Relaxed point defects in TiSi2 (Cmcm)

Each is one defect in a periodic cell, named by the atoms that it adds and removes. Nearby atoms may have rearranged, and its site needn't be the most stable one. Unless it was free, the lattice is the bulk crystal's, which may come from another functional.

Rh in place of one Ti atom (RhSi48Ti23), relaxed in PBEsol:
72
Lattice="10.5434 0 0 -5.2717 6.6678 -7.1181 5.2717 6.6678 7.1181" pbc="T T T"
Si -3.532 5.842 -6.228
Si 3.532 5.842 -6.228
Si 0 5.858 -6.228
Ti -1.762 5.295 -4.45
Ti 1.762 5.295 -4.45
Si 0 7.458 -4.452
Si 3.576 7.488 -4.49
Si 6.967 7.488 -4.49
Ti 5.272 5.273 -4.432
Si -1.761 3.33 -2.672
Si 1.761 3.33 -2.672
Si 5.272 3.331 -2.68
Si 0 5.855 -2.675
Si 3.52 5.885 -2.678
Si 7.023 5.885 -2.678
Ti -1.764 8.015 -2.68
Ti 1.764 8.015 -2.68
Si 0 9.999 -2.659
Si 3.511 9.997 -2.667
Si 7.033 9.997 -2.667
Ti 5.272 8.028 -2.635
Si 3.521 3.31 -0.894
Si 7.023 3.31 -0.894
Si 0 3.366 -0.941
Ti 1.759 5.294 -0.894
Ti 5.272 5.293 -0.897
Ti 8.784 5.294 -0.894
Si 0 7.461 -0.896
Si 3.513 7.459 -0.885
Si 7.03 7.459 -0.885
Si 1.759 9.979 -0.882
Si 5.272 9.997 -0.897
Si 8.785 9.979 -0.882
Ti 0 11.941 -0.907
Ti 3.51 11.963 -0.888
Ti 7.033 11.963 -0.888
Si 1.695 0.82 -0.848
Si 8.848 0.82 -0.848
Ti 3.527 1.351 0.89
Ti 7.016 1.351 0.89
Rh 10.543 1.77 0.89
Si 5.272 3.325 0.89
Si 1.807 3.392 0.89
Si 8.736 3.392 0.89
Si 3.52 5.854 0.89
Si 7.024 5.854 0.89
Si 10.543 5.854 0.89
Ti 1.754 8.015 0.89
Ti 5.272 8.027 0.89
Ti 8.789 8.015 0.89
Si 3.513 9.998 0.89
Si 7.03 9.998 0.89
Si 10.543 9.988 0.89
Si 3.521 3.31 2.674
Si 7.023 3.31 2.674
Si 10.543 3.366 2.72
Ti 5.272 5.293 2.676
Ti 8.784 5.294 2.674
Ti 12.303 5.294 2.674
Si 3.513 7.459 2.664
Si 7.03 7.459 2.664
Si 10.543 7.461 2.676
Si 5.272 9.997 2.676
Si 8.785 9.979 2.662
Si 12.302 9.979 2.662
Ti 5.272 8.028 4.415
Si 3.52 5.885 4.458
Si 7.023 5.885 4.458
Si 10.543 5.855 4.455
Ti 8.78 8.015 4.459
Ti 12.307 8.015 4.459
Si 10.543 7.458 6.232

Rh in place of one Si atom (RhSi47Ti24), relaxed in PBEsol:
72
Lattice="10.5434 0 0 -5.2717 6.6678 -7.1181 5.2717 6.6678 7.1181" pbc="T T T"
Si 0 5.863 -6.228
Si 3.52 7.384 -4.491
Si 7.024 7.384 -4.491
Si 0 7.468 -4.455
Ti -1.748 5.307 -4.442
Ti 1.748 5.307 -4.442
Ti 5.272 5.353 -4.285
Si -1.775 3.346 -2.678
Si 1.775 3.346 -2.678
Ti -1.765 8.028 -2.694
Ti 1.765 8.028 -2.694
Ti 5.272 8.03 -2.673
Si 0 10.005 -2.699
Si 3.496 10.014 -2.66
Si 7.047 10.014 -2.66
Si 5.272 3.337 -2.64
Si 0 5.909 -2.646
Si 3.486 5.873 -2.633
Si 7.058 5.873 -2.633
Ti 0 12.021 -1.054
Si 0 3.319 -0.899
Si 3.507 3.325 -0.877
Si 7.036 3.325 -0.877
Ti 1.745 5.311 -0.878
Ti 5.272 5.305 -0.87
Ti 8.799 5.311 -0.878
Si 3.514 7.492 -0.892
Si 7.029 7.492 -0.892
Si 0 7.595 -0.882
Si 1.705 9.992 -0.853
Si 5.272 9.997 -0.898
Si 8.839 9.992 -0.853
Ti 3.523 11.975 -0.896
Ti 7.02 11.975 -0.896
Ti 10.543 1.349 0.89
Ti 3.516 1.361 0.89
Ti 7.028 1.361 0.89
Si 1.746 3.335 0.89
Si 5.272 3.331 0.89
Si 8.798 3.335 0.89
Si 3.512 5.884 0.89
Si 7.031 5.884 0.89
Si 10.543 5.953 0.89
Ti 1.796 8.01 0.89
Ti 5.272 8.03 0.89
Ti 8.748 8.01 0.89
Si 3.508 10.009 0.89
Si 7.035 10.009 0.89
Rh 10.543 10.223 0.89
Si 1.647 12.301 0.89
Si 8.896 12.301 0.89
Ti 5.272 5.305 2.65
Si 8.839 9.992 2.633
Si 12.248 9.992 2.633
Si 3.507 3.325 2.657
Si 7.036 3.325 2.657
Si 10.543 3.319 2.678
Ti 8.799 5.311 2.657
Ti 12.288 5.311 2.657
Si 3.514 7.492 2.672
Si 7.029 7.492 2.672
Si 10.543 7.595 2.662
Si 5.272 9.997 2.677
Si 3.486 5.873 4.413
Si 7.058 5.873 4.413
Si 10.543 5.909 4.425
Ti 5.272 8.03 4.452
Ti 8.778 8.028 4.474
Ti 12.309 8.028 4.474
Si 10.543 7.468 6.235
Si 7.024 7.384 6.27
Si 14.063 7.384 6.27
